Relaxed point defects in SbN9 (P-1)

Each is one defect in a periodic cell, named by the atoms that it adds and removes. Nearby atoms may have rearranged, and its site needn't be the most stable one. Unless it was free, the lattice is the bulk crystal's, which may come from another functional.

Zr in place of one Sb atom (N72Sb7Zr, charge -2, atomic moments summing to 0.6 μB), loosely relaxed in r2SCAN+rVV10:
80
Lattice="4.5097 6.3147 -6.339 3.0279 -7.3066 -6.3977 -8.565 6.342 -6.2324" pbc="T T T"
N 0.815 3.768 -16.487
N -2.575 3.74 -16.176
N 1.926 1.188 -14.746
N -0.899 5.948 -14.702
N -3.262 8.015 -14.653
N -4.067 1.043 -14.405
N -4.039 5 -13.759
N 1.541 1.558 -13.653
Sb -0.233 2.774 -13.539
N -3.35 4.19 -13.311
N -3.996 0.923 -13.217
N -2.63 3.333 -12.843
N -0.439 8.131 -12.575
N 5.235 1.38 -12.486
N 6.054 0.546 -12.129
N -1.151 1.355 -12.103
N 0.208 7.262 -12.004
Sb -2.95 8.908 -11.976
N 6.805 -0.242 -11.763
N -4.689 10.175 -11.78
N -0.401 0.456 -11.741
N -5.224 2.85 -11.572
N 0.969 3.199 -11.589
N 0.313 -0.369 -11.398
Zr -3.38 1.766 -11.355
N 0.783 6.442 -11.446
N -5.269 6.857 -11.263
Sb 3.433 1.872 -10.958
N -3.126 -0.355 -10.801
N -5.808 3.541 -10.773
N 3.53 -0.891 -10.705
N -2.231 5.643 -10.737
N -5.139 10.608 -10.727
N -3.426 -1.457 -10.472
N 0.549 3.576 -10.525
N 3.057 -1.885 -10.358
N -2.493 4.58 -10.384
N 3.67 4.871 -10.434
N 2.595 -2.935 -9.98
N -2.761 3.456 -10.007
N -6.409 4.201 -10.041
N 3.433 3.795 -9.929
N 5.115 1.445 -9.623
N -0.41 -2.838 -9.498
N 0.247 3.917 -9.456
N -0.674 8.122 -9.351
N -1.047 1.027 -9.056
N -4.315 1.594 -9.128
N 2.095 1.55 -9.021
N -4.878 0.575 -8.74
N -4.006 8.668 -8.722
N 1.729 0.482 -8.58
N 2.319 7.35 -8.611
N -4.262 7.528 -8.4
N 1.329 -0.51 -8.154
N -1.531 1.538 -8.152
N 1.929 6.331 -8.243
N -4.542 6.44 -8.122
Sb 1.173 -3.389 -7.787
Sb 2.588 3.241 -7.605
N -1.539 5.541 -7.572
N -2.27 -1.326 -7.45
N 4.491 2.265 -7.505
Sb -3.889 3.188 -7.505
N -7.139 4.882 -7.266
N -2.047 2.067 -7.182
N -1.428 -2.013 -7.07
N -0.792 4.877 -7.001
N -6.378 4.104 -6.704
N -0.579 -2.757 -6.614
N 0.014 4.162 -6.433
N 1.686 1.86 -6.135
N 2.503 1.155 -5.571
N -2.801 3.626 -5.238
Sb -0.804 2.733 -5.022
N -0.585 -0.415 -4.545
N -3.341 4.144 -4.245
N 1.395 2.054 -2.931
N -1.78 2.111 -2.664
N 0.695 -0.746 -1.553

Ga in place of one N atom (GaN71Sb8, charge -2), loosely relaxed in r2SCAN+rVV10:
80
Lattice="4.5097 6.3147 -6.339 3.0279 -7.3066 -6.3977 -8.565 6.342 -6.2324" pbc="T T T"
N 0.759 3.078 -16.473
N -2.584 3.576 -16
N 2.251 1.186 -14.648
N -0.239 6.756 -14.619
N -0.881 5.835 -14.365
Sb -0.262 2.654 -13.899
N 1.733 1.657 -13.65
N -3.742 4.97 -13.517
N -2.965 4.232 -13.096
N -2.144 3.447 -12.654
N -1 1.079 -12.645
N 5.427 1.417 -12.419
N -0.178 0.339 -12.13
N -0.458 8.277 -12.113
N 6.093 0.489 -11.982
N -5.44 3.221 -11.72
N 0.97 3.21 -11.703
N 0.2 7.321 -11.737
N 6.711 -0.381 -11.558
N 0.563 -0.342 -11.585
N -4.836 9.969 -11.645
Sb -2.874 8.844 -11.522
Sb 2.866 2.178 -11.436
N 0.886 6.455 -11.418
N -3.028 -1.188 -11.077
Sb -2.78 1.814 -11.008
N 3.503 -0.748 -10.697
N -6.004 3.597 -10.72
N 0.504 3.711 -10.686
N -3.39 -2.178 -10.616
N -2.46 5.827 -10.579
N -5.253 10.446 -10.601
N -0.158 -2.918 -10.488
N 3.149 -1.78 -10.292
N -2.787 4.804 -10.144
N 3.427 3.771 -10.03
N 2.802 -2.862 -9.897
N -1.261 1.274 -9.925
N -3.106 3.728 -9.696
N -6.474 3.95 -9.723
N 0.081 4.181 -9.733
N -0.686 -2.527 -9.549
N 5.377 1.191 -9.306
N 1.992 1.752 -9.202
N -0.299 8.053 -9.195
N -3.78 8.431 -9.077
N 1.533 0.686 -8.829
N -4.228 7.354 -8.714
N 4.147 -5.127 -8.572
N -4.041 1.39 -8.568
N 2.405 7.451 -8.562
N 1.081 -0.289 -8.422
N 4.821 1.603 -8.394
N -4.658 6.345 -8.372
Ga -1.81 1.05 -8.248
N 2.054 6.403 -8.216
N -2.083 -0.852 -7.586
N -1.362 5.64 -7.551
N 3.781 -4.712 -7.49
Sb 2.483 3.258 -7.504
Sb 2.041 -3.527 -7.395
N 4.27 2.023 -7.386
Sb -3.735 3.259 -7.173
N -1.435 -1.684 -7.073
N -7.358 4.739 -7.122
N -0.598 4.951 -7.032
N -2.036 2.209 -6.831
N -0.802 -2.567 -6.612
N -6.616 3.902 -6.643
N 0.175 4.188 -6.483
N 1.498 1.794 -6.287
N 2.194 0.907 -5.806
N 2.818 0.076 -5.324
Sb -0.871 2.712 -5.164
N -2.662 3.987 -5.111
N -0.377 -0.429 -4.486
N -0.724 -1.457 -4.109
N 1.536 1.762 -3.161
N -1.77 2.239 -2.593
N 0.536 -0.81 -1.384

Ga in place of one N atom (GaN71Sb8), loosely relaxed in r2SCAN+rVV10:
80
Lattice="4.5097 6.3147 -6.339 3.0279 -7.3066 -6.3977 -8.565 6.342 -6.2324" pbc="T T T"
N -1.587 6.216 -17.661
N 0.51 3.418 -16.315
N -2.858 3.775 -15.968
N 2.011 1.148 -14.785
N -0.296 6.549 -14.808
N -1.127 5.777 -14.651
N 1.629 1.624 -13.728
Sb -0.184 2.851 -13.739
N -3.77 5.444 -13.537
N -3.223 4.487 -13.237
N -2.59 3.477 -12.952
N -1.079 1.42 -12.362
N 5.549 1.53 -12.333
N -0.575 8.382 -12.327
N -0.354 0.517 -11.969
N -0.099 7.308 -11.978
N 6.28 0.672 -11.877
Sb 3.145 2.121 -11.799
N 0.383 6.307 -11.682
N 0.332 -0.32 -11.589
Sb -3.5 2.068 -11.639
N 1.143 3.087 -11.623
N -5.254 3.307 -11.563
Sb -2.907 9.19 -11.444
N 3.588 -1.008 -10.971
N 6.107 -2.971 -10.721
N -2.907 -0.886 -10.574
N 3.075 -1.918 -10.463
N 0.792 3.506 -10.54
N -5.643 3.751 -10.494
N -2.466 5.638 -10.544
N -3.454 -1.862 -10.305
N 3.705 3.646 -10.299
N -2.595 4.524 -10.282
N 2.571 -2.902 -9.979
N -2.726 3.346 -9.977
N -0.964 -2.865 -9.895
N 0.459 3.905 -9.511
N -6.054 4.199 -9.52
N -0.642 7.992 -9.367
N 2.341 1.243 -9.073
N 5.557 1.562 -9.122
N -0.402 0.214 -8.879
N -3.924 8.729 -8.886
N 2.639 0.211 -8.785
N 0.227 -0.701 -8.588
N -3.907 1.054 -8.638
N 4.141 -5.082 -8.492
N -4.232 7.607 -8.505
N 2.197 7.609 -8.402
N 4.97 1.965 -8.225
N -4.536 6.553 -8.162
N 1.834 6.592 -8.002
Ga -2.158 0.447 -7.848
N -1.246 5.627 -7.592
Sb 1.739 -3.394 -7.548
N 3.702 -4.654 -7.438
N -1.031 -1.879 -7.384
N -2.169 -1.397 -7.288
Sb -3.654 3.173 -7.321
N 4.364 2.358 -7.239
Sb 2.463 3.559 -7.233
N -0.525 4.912 -7.062
N -7.424 5.002 -7.058
N -0.504 -2.948 -6.931
N -2.024 2.045 -6.931
N 0.201 4.106 -6.494
N -6.62 4.338 -6.431
N 1.492 1.905 -6.315
N 2.118 0.915 -5.951
N 2.625 -0.046 -5.595
N 3.569 3.877 -5.359
N -2.666 3.97 -5.396
Sb -0.9 2.596 -5.256
N -0.381 -0.485 -4.775
N -0.596 -1.552 -4.389
N -3.342 4.222 -4.412
N 1.51 1.824 -3.099
N -1.955 2.362 -2.528
N 0.399 -0.72 -1.452

Ga in place of one N atom (GaN71Sb8, charge +2), loosely relaxed in r2SCAN+rVV10:
80
Lattice="4.5097 6.3147 -6.339 3.0279 -7.3066 -6.3977 -8.565 6.342 -6.2324" pbc="T T T"
N 0.996 4.252 -16.576
N 0.568 3.16 -16.214
N -2.671 3.749 -16.093
N -0.416 6.822 -14.909
N 2.12 1.209 -14.75
N -0.788 5.788 -14.568
Sb -0.146 2.78 -13.976
N 1.691 1.701 -13.717
N -4.006 5.027 -13.733
N -3.404 4.105 -13.409
N -2.753 3.123 -13.07
N 5.362 1.506 -12.425
N -0.545 8.073 -12.338
N 6.07 0.612 -11.98
N -0.653 1.541 -12.035
N 0.019 0.544 -11.753
N 0.206 7.236 -11.842
Sb -3.849 1.758 -11.715
N -4.751 10.109 -11.65
N 6.767 -0.197 -11.56
N -5.349 3.215 -11.557
N 0.64 -0.382 -11.504
Sb 3.307 2.18 -11.499
N 1.518 3.651 -11.525
Sb -2.953 8.941 -11.448
N 0.876 6.463 -11.335
N 3.569 -0.981 -10.788
N -2.454 5.889 -10.783
N 0.665 3.738 -10.728
N -3.086 -1.059 -10.586
N -5.237 10.592 -10.632
Ga -1.624 2.473 -10.499
N -5.672 3.684 -10.479
N 3.087 -1.954 -10.422
N -3.109 5.142 -10.281
N 2.589 -3 -10.025
N 3.969 3.602 -10.025
N -0.25 3.852 -9.981
N -0.677 -2.57 -9.811
N -6.014 4.163 -9.495
N -0.51 8.05 -9.322
N 5.354 1.119 -9.202
N 2.064 1.707 -9.076
N -1.139 1.122 -9.032
N -4.552 1.608 -8.943
N -3.906 8.497 -8.768
N 1.716 0.6 -8.691
N 2.256 7.532 -8.602
N 3.992 -5.098 -8.547
N 1.359 -0.438 -8.352
N 4.905 1.583 -8.258
N 2 6.473 -8.244
N -4.316 7.49 -8.204
N -1.65 1.471 -8.037
Sb 1.675 -3.445 -7.698
N -4.714 6.532 -7.714
N -2.158 -1.257 -7.604
N -1.404 5.624 -7.633
N 3.436 -4.727 -7.525
Sb 2.507 3.182 -7.51
N -7.678 5.692 -7.414
N 4.41 2.089 -7.257
Sb -4.222 3.129 -7.341
N -1.393 -1.98 -7.151
N -2.207 1.868 -7.068
N -0.747 4.833 -7.124
N -7.056 4.853 -6.952
N -0.581 -2.769 -6.694
N -0.025 3.978 -6.619
N -6.386 3.943 -6.455
N 1.575 1.86 -6.133
N 2.291 0.99 -5.647
N -2.824 3.714 -5.359
N 2.935 0.181 -5.155
Sb -0.862 2.72 -5.075
N -0.179 -0.486 -4.418
N -3.287 4.244 -4.358
N -0.362 -1.568 -4.083
N 1.505 1.847 -3.094
N -2.007 2.339 -2.69

Ga in place of one N atom (GaN71Sb8, charge +4), loosely relaxed in r2SCAN+rVV10:
80
Lattice="4.5097 6.3147 -6.339 3.0279 -7.3066 -6.3977 -8.565 6.342 -6.2324" pbc="T T T"
N 0.53 3.293 -16.297
N -2.768 3.716 -16.17
N -0.551 5.953 -14.739
Sb -0.517 2.83 -13.977
N 1.539 1.612 -13.832
N -4.124 5.19 -13.835
N -3.45 4.344 -13.473
N -2.722 3.428 -13.076
N -1.275 1.409 -12.475
N -0.423 8.008 -12.525
N 5.367 1.35 -12.306
N -0.571 0.491 -12.048
N 6.136 0.477 -11.895
N 0.106 7.143 -11.925
Sb -3.635 1.901 -11.842
N -5.466 3.219 -11.731
N -4.791 10.098 -11.709
N 0.075 -0.354 -11.629
N 1.08 3.143 -11.553
N 6.864 -0.317 -11.515
Sb 3.199 1.971 -11.377
Sb -2.951 9.057 -11.412
N 0.566 6.256 -11.313
N -3.069 -0.974 -10.736
N 3.379 -1.019 -10.705
N -5.887 3.66 -10.659
N -5.314 10.572 -10.706
N 0.607 3.617 -10.595
N -3.521 -1.96 -10.362
N 3 -2.049 -10.366
N -2.382 5.482 -10.366
N -3.147 4.678 -10.306
N 2.622 -3.145 -9.982
N 3.672 3.501 -9.977
N -0.715 -2.749 -9.697
N -6.269 4.076 -9.668
N 0.108 4.059 -9.613
Ga 0.02 6.029 -9.368
N -0.603 7.921 -9.376
N -1.13 1.22 -9.193
N 5.501 1.155 -9.216
N 2.182 1.505 -9.086
N -4.366 1.831 -8.987
N -4.058 8.629 -8.996
N 1.728 0.437 -8.691
N -4.706 0.696 -8.676
N 2.265 7.328 -8.683
N -4.369 7.515 -8.579
N 1.764 6.273 -8.481
N 4.098 -5.193 -8.428
N -1.051 8.402 -8.389
N 1.281 -0.551 -8.319
N 5.007 1.603 -8.288
N -1.563 1.683 -8.242
N -4.672 6.468 -8.229
N -1.071 5.723 -7.669
Sb 2.59 3.065 -7.571
N -7.707 5.694 -7.47
N 3.648 -4.784 -7.355
N -1.952 -1.172 -7.361
Sb -3.944 3.244 -7.358
Sb 1.697 -3.494 -7.312
N 4.472 2.074 -7.291
N -2.026 2.187 -7.217
N -1.286 -2.017 -6.975
N -7.068 4.878 -6.984
N -0.534 4.912 -7.007
N -0.569 -2.938 -6.576
N -6.386 3.987 -6.48
N 0.066 4.115 -6.384
N 1.592 1.777 -6.157
N 2.319 0.934 -5.643
N -2.816 3.544 -5.236
N 3.003 0.162 -5.14
Sb -0.841 2.597 -5.07
N -0.267 -0.624 -4.352
N -3.295 4.075 -4.233
N -0.545 -1.689 -4.035
N 1.439 1.745 -3.043
N -1.732 2.043 -2.565

Ga in place of one N atom (GaN71Sb8, charge -1, atomic moments summing to 0.6 μB), loosely relaxed in r2SCAN+rVV10:
80
Lattice="4.5097 6.3147 -6.339 3.0279 -7.3066 -6.3977 -8.565 6.342 -6.2324" pbc="T T T"
N -1.491 6.071 -17.647
N 0.659 3.529 -16.179
N -2.816 3.758 -16.146
N -0.403 6.857 -14.796
N 1.938 1.201 -14.621
N -0.817 5.86 -14.401
N 1.65 1.614 -13.529
N -3.549 4.18 -13.478
Sb -0.134 3.084 -13.119
N -2.76 3.393 -12.997
N 5.556 1.245 -12.416
N -1.119 1.348 -12.302
N -0.36 8.075 -12.302
N -0.411 0.427 -11.925
N 6.347 0.461 -11.92
N -2.835 6.377 -11.848
N 0.416 7.304 -11.77
N 0.237 -0.453 -11.577
N -5.354 3.159 -11.583
N -4.684 10.174 -11.613
Sb -3.481 1.97 -11.502
N 1.254 3.124 -11.481
Sb 3.05 2.109 -11.316
N 1.137 6.576 -11.239
Sb -2.804 9.216 -11.069
N -2.587 5.707 -10.992
N -0.666 3.846 -10.941
N 3.339 -0.983 -10.771
N -2.84 -0.799 -10.626
N -5.288 10.633 -10.649
N -5.812 3.59 -10.54
N 0.492 3.56 -10.494
N 3.002 -2.016 -10.401
N -3.343 -1.775 -10.281
N 2.673 -3.114 -9.989
N 3.682 3.634 -9.848
Ga -2.227 3.892 -9.758
N -0.674 -2.726 -9.687
N -6.255 4.006 -9.564
N -0.822 8.107 -9.28
N 5.416 1.11 -9.21
N -1.064 1.159 -9.067
N -3.919 8.63 -9.134
N 2.181 1.59 -8.977
N -4.494 1.603 -8.888
N -4.054 7.483 -8.776
N 1.728 0.523 -8.6
N 2.259 7.404 -8.578
N 4.094 -5.174 -8.525
N -4.209 6.406 -8.369
N 1.274 -0.478 -8.263
N 4.962 1.61 -8.283
N -1.199 5.098 -8.229
N 1.895 6.377 -8.217
N -1.573 1.567 -8.119
N 4.272 -1.406 -7.695
N 3.634 -4.771 -7.474
Sb 1.813 -3.652 -7.496
Sb 2.674 3.17 -7.506
N -7.791 5.665 -7.491
N -2.1 -1.268 -7.396
Sb -4.031 3.166 -7.395
N -0.603 4.601 -7.354
N 4.502 2.134 -7.282
N -2.109 2.026 -7.124
N -1.352 -2.025 -6.954
N -7.063 4.945 -6.958
N -0.581 -2.848 -6.494
N 0.036 4.081 -6.48
N -6.32 4.16 -6.398
N 1.667 1.868 -6.093
N 2.297 0.912 -5.667
N -2.726 3.713 -5.265
N 2.854 0.009 -5.229
Sb -0.866 2.625 -5.029
N -0.269 -0.535 -4.341
N -3.228 4.158 -4.243
N -0.553 -1.573 -3.941
N 1.532 1.728 -3.097
N -1.879 2.184 -2.636

Ga in place of one N atom (GaN71Sb8, charge +1, atomic moments summing to 0.7 μB), loosely relaxed in r2SCAN+rVV10:
80
Lattice="4.5097 6.3147 -6.339 3.0279 -7.3066 -6.3977 -8.565 6.342 -6.2324" pbc="T T T"
N 0.947 4.308 -16.524
N 0.501 3.222 -16.17
N -2.734 3.738 -16.11
N -0.385 6.742 -14.935
N 2.05 1.22 -14.773
N -0.862 5.765 -14.557
Sb -0.208 2.802 -13.925
N 1.632 1.674 -13.719
N -4.038 5.046 -13.733
N -3.424 4.129 -13.413
N -2.767 3.152 -13.079
N 5.351 1.528 -12.411
N -0.418 8.113 -12.448
N 6.053 0.635 -11.957
N -0.708 1.541 -11.982
N 0.277 7.271 -11.885
N -0.024 0.545 -11.73
Sb -3.824 1.769 -11.701
N -4.787 10.092 -11.65
N 0.611 -0.377 -11.502
N 6.764 -0.169 -11.547
Sb 3.295 2.165 -11.537
N -5.328 3.214 -11.538
N 1.459 3.635 -11.503
Sb -2.907 9.036 -11.476
N 0.911 6.499 -11.326
N -2.459 5.909 -10.847
N 3.511 -0.972 -10.731
N 0.613 3.716 -10.703
N -5.286 10.579 -10.642
N -3.116 -1.014 -10.542
N -5.699 3.639 -10.454
N 3.024 -1.936 -10.34
Ga -1.668 2.403 -10.348
N -3.093 5.185 -10.291
N 3.965 3.59 -10.067
N 2.529 -2.991 -9.973
N -0.717 -2.612 -9.912
N -0.292 3.824 -9.942
N -6.09 4.082 -9.472
N -0.586 8.096 -9.364
N 5.394 1.146 -9.204
N 2.097 1.695 -9.069
N -1.069 1.087 -9.008
N -4.406 1.463 -9.01
N 1.766 0.585 -8.681
N -3.966 8.528 -8.738
N 3.992 -5.086 -8.574
N 2.183 7.535 -8.561
N 1.425 -0.454 -8.333
N 4.942 1.612 -8.263
N 1.92 6.485 -8.179
N -4.344 7.504 -8.182
Sb 1.688 -3.429 -7.802
N -1.244 1.287 -7.834
N -4.714 6.525 -7.711
N 3.412 -4.7 -7.57
N -2.31 -1.315 -7.636
N -1.303 5.634 -7.595
Sb -3.854 3.015 -7.492
Sb 2.538 3.189 -7.515
N -7.785 5.749 -7.443
N 4.443 2.116 -7.264
N -1.514 -2.007 -7.184
N -0.638 4.856 -7.078
N -1.985 1.951 -7.047
N -7.157 4.95 -6.914
N -0.666 -2.754 -6.73
N 0.088 4.018 -6.553
N -6.443 4.104 -6.385
N 1.599 1.833 -6.159
N 2.305 0.961 -5.666
N -2.754 3.715 -5.427
N 2.934 0.147 -5.162
Sb -0.875 2.603 -5.213
N -0.169 -0.505 -4.47
N -3.275 4.22 -4.444
N -0.359 -1.584 -4.129
N 1.538 1.842 -3.093
N -2.078 2.322 -2.69

Ga in place of one N atom (GaN71Sb8, charge +3, atomic moments summing to 0.7 μB), loosely relaxed in r2SCAN+rVV10:
80
Lattice="4.5097 6.3147 -6.339 3.0279 -7.3066 -6.3977 -8.565 6.342 -6.2324" pbc="T T T"
N -1.635 6.014 -17.728
N 0.56 3.299 -16.3
N -2.767 3.697 -16.155
N 1.945 1.148 -14.776
N -0.537 5.96 -14.719
Sb -0.423 2.81 -13.939
N 1.526 1.623 -13.777
N -4.129 5.207 -13.825
N -3.462 4.359 -13.449
N -2.732 3.451 -13.047
N -0.446 8.102 -12.487
N -1.242 1.431 -12.447
N 5.404 1.293 -12.319
N -0.538 0.516 -12.02
N 6.191 0.449 -11.899
N 0.132 7.21 -11.941
Sb -3.645 1.93 -11.842
N -5.455 3.209 -11.716
N -4.784 10.092 -11.696
N 0.111 -0.328 -11.599
N 1.131 3.127 -11.591
Sb 3.097 1.96 -11.387
Sb -2.92 9.065 -11.431
N 0.606 6.323 -11.339
N -3.039 -0.967 -10.732
N 3.384 -1.045 -10.689
N -5.874 3.658 -10.65
N -5.308 10.56 -10.691
N 0.662 3.558 -10.591
N -3.49 -1.954 -10.361
N -2.366 5.613 -10.449
N 3.005 -2.074 -10.347
N -3.028 4.721 -10.301
N 2.628 -3.17 -9.962
N 3.638 3.494 -9.989
N -0.688 -2.731 -9.714
N -6.27 4.087 -9.669
N 0.188 3.97 -9.595
Ga -0.133 5.987 -9.419
N -0.669 8.001 -9.383
N -1.147 1.186 -9.186
N 5.519 1.172 -9.217
N 2.163 1.502 -9.077
N -4.367 1.828 -9.014
N -4.01 8.627 -8.979
N 1.711 0.435 -8.683
N -4.699 0.699 -8.678
N 2.172 7.342 -8.665
N -4.34 7.524 -8.554
N 1.642 6.307 -8.47
N 4.109 -5.203 -8.43
N 1.267 -0.554 -8.307
N 5.01 1.616 -8.295
N -1.586 1.652 -8.238
N -4.664 6.486 -8.192
Sb 2.591 3.078 -7.56
N -1.169 5.637 -7.637
N -7.781 5.695 -7.501
N 3.653 -4.79 -7.364
Sb 1.662 -3.546 -7.354
N -1.968 -1.217 -7.387
Sb -3.939 3.238 -7.387
N 4.469 2.082 -7.299
N -2.054 2.152 -7.216
N -1.301 -2.062 -7
N -7.121 4.897 -7.007
N -0.578 4.851 -6.996
N -0.596 -2.986 -6.593
N -6.415 4.031 -6.502
N 0.085 4.054 -6.41
N 1.616 1.762 -6.149
N 2.353 0.927 -5.636
N -2.774 3.606 -5.265
N 3.04 0.161 -5.129
Sb -0.842 2.601 -5.075
N -0.286 -0.644 -4.391
N -3.26 4.111 -4.256
N -0.574 -1.703 -4.059
N 1.455 1.73 -3.043
N -1.797 2.052 -2.556

Hf in place of one Sb atom (HfN72Sb7, charge -1), loosely relaxed in r2SCAN+rVV10:
80
Lattice="4.5097 6.3147 -6.339 3.0279 -7.3066 -6.3977 -8.565 6.342 -6.2324" pbc="T T T"
N 0.806 3.587 -16.488
N -2.597 3.865 -16.173
N 1.935 1.21 -14.612
N -0.835 5.924 -14.567
N -4.028 0.909 -14.328
N -4.099 5.017 -13.779
N 1.48 1.656 -13.574
Sb -0.503 2.856 -13.647
N -3.411 4.167 -13.432
N -4.005 0.76 -13.141
N -2.722 3.237 -13.047
N 4.973 1.506 -12.622
N -0.362 8.252 -12.477
N 5.739 0.639 -12.23
N -1.221 1.39 -12.192
N 6.472 -0.169 -11.865
N 0.25 7.339 -11.927
N -0.431 0.534 -11.802
N -5.197 2.82 -11.655
N -4.635 10.193 -11.691
Sb 2.881 2.15 -11.592
N 0.956 3.319 -11.582
Sb -2.701 9.197 -11.536
N 0.3 -0.256 -11.419
Hf -3.413 1.732 -11.362
N 0.816 6.486 -11.416
N -5.282 6.579 -11.221
N -3.023 -0.599 -10.908
N -5.811 3.402 -10.789
N -2.23 5.671 -10.835
N 3.422 -0.892 -10.682
N -5.137 10.693 -10.693
N -2.467 4.574 -10.563
N -3.376 -1.647 -10.547
N 0.592 3.698 -10.483
N 3.055 -1.903 -10.279
N -2.694 3.429 -10.25
N 3.525 3.634 -10.075
N -6.433 3.957 -9.994
N 2.707 -2.982 -9.833
N -0.43 -2.884 -9.466
N -4.266 1.345 -9.409
N 0.258 4.052 -9.442
N 5.416 1.181 -9.287
N -1.13 1.197 -9.175
N -0.66 8.094 -9.194
N 2.103 1.556 -8.944
N -4.812 0.436 -8.835
N -3.956 8.733 -8.847
N 1.624 0.515 -8.553
N 2.449 7.354 -8.615
N -4.192 7.587 -8.492
N 5.008 1.649 -8.328
N 1.984 6.354 -8.293
N 1.134 -0.471 -8.208
N -1.55 1.648 -8.208
N -4.437 6.508 -8.183
Sb 1.112 -3.278 -7.974
N -2.404 -1.088 -7.609
Sb 2.609 3.149 -7.468
N -1.368 5.468 -7.359
N 4.558 2.15 -7.301
N -1.685 -1.863 -7.173
N -7.221 4.867 -7.249
N -1.964 2.08 -7.15
Sb -3.579 3.472 -6.967
N -0.565 4.804 -6.855
N -0.903 -2.689 -6.715
N -6.399 4.188 -6.648
N 0.242 4.064 -6.332
N 1.824 1.789 -6.029
N 2.592 0.99 -5.512
N -2.624 3.575 -5.102
Sb -0.687 2.652 -4.795
N -0.454 -0.506 -4.509
N -3.507 4.204 -4.288
N -0.719 -1.563 -4.139
N 1.493 1.964 -2.854
N -1.562 2.1 -2.608
N 0.578 -0.852 -1.598

Hf in place of one Sb atom (HfN72Sb7, charge +1), loosely relaxed in r2SCAN+rVV10:
80
Lattice="4.5097 6.3147 -6.339 3.0279 -7.3066 -6.3977 -8.565 6.342 -6.2324" pbc="T T T"
N 0.836 3.744 -16.617
N -2.466 3.524 -15.796
N -0.434 6.92 -15.001
N 2.268 1.102 -14.654
N -0.863 5.956 -14.566
N -4.146 1.064 -14.303
Sb -0.036 2.742 -13.835
N 1.818 1.618 -13.636
N -4.669 1.47 -13.263
N -1.831 2.104 -12.58
N 5.363 1.205 -12.481
N -0.391 8.216 -12.527
N -2.339 3.201 -12.378
N 0.298 7.318 -12.055
N 6.034 0.349 -11.918
N 0.081 0.027 -11.764
N 1.019 3.106 -11.708
N 0.935 6.481 -11.597
Sb -2.74 9.156 -11.579
Sb 3.007 2.161 -11.468
N -5.504 2.949 -11.485
N -4.649 10.162 -11.507
N 6.641 -0.448 -11.363
N -5.386 6.557 -11.26
N 0.663 -0.731 -11.197
Hf -3.59 1.886 -11.206
N -3.474 -0.366 -11.094
N 3.661 -1.157 -10.877
N -3.578 -1.462 -10.692
N 0.492 3.617 -10.725
N -2.451 5.801 -10.651
N -6.011 3.607 -10.59
N 3.328 -2.189 -10.499
N -5.075 10.5 -10.413
N -2.836 4.779 -10.306
N 2.987 -3.27 -10.041
N 3.37 3.721 -9.963
N -3.238 3.685 -9.933
N -1.659 1.355 -9.778
N 0.003 4.085 -9.805
N -0.629 -2.972 -9.743
N -6.463 4.22 -9.736
N 5.399 1.455 -9.283
N -0.34 7.92 -9.203
N -4.511 1.666 -9.117
N 1.9 1.745 -8.851
N -6.724 8.005 -8.887
N -3.556 8.515 -8.93
N -1.827 1.677 -8.673
N -3.931 7.432 -8.51
N 1.443 0.687 -8.443
N 4.984 1.831 -8.283
N 2.013 6.307 -8.346
N 1.015 -0.325 -8.101
N -4.317 6.411 -8.147
N 4.019 -0.683 -7.828
N 4.257 -1.735 -7.561
N -1.95 -1.205 -7.598
N -2.085 2.046 -7.564
Sb -3.953 3.27 -7.599
N -1.297 5.497 -7.509
Sb 1.972 -3.789 -7.362
Sb 2.461 3.256 -7.401
N 4.499 2.216 -7.228
N -7.249 4.954 -7.158
N -1.296 -1.977 -7.058
N -0.601 4.697 -7.071
N -6.431 4.151 -6.726
N 0.13 3.825 -6.619
N -0.574 -2.808 -6.518
N 1.752 1.911 -5.868
N 2.498 1.035 -5.45
N -2.565 3.575 -5.309
Sb -0.67 2.519 -5.018
N -0.296 -0.515 -4.384
N -3.124 3.954 -4.288
N -0.716 -1.521 -4.025
N -1.457 2.037 -2.612
N -1.985 0.977 -2.297
N 0.537 -0.656 -1.342
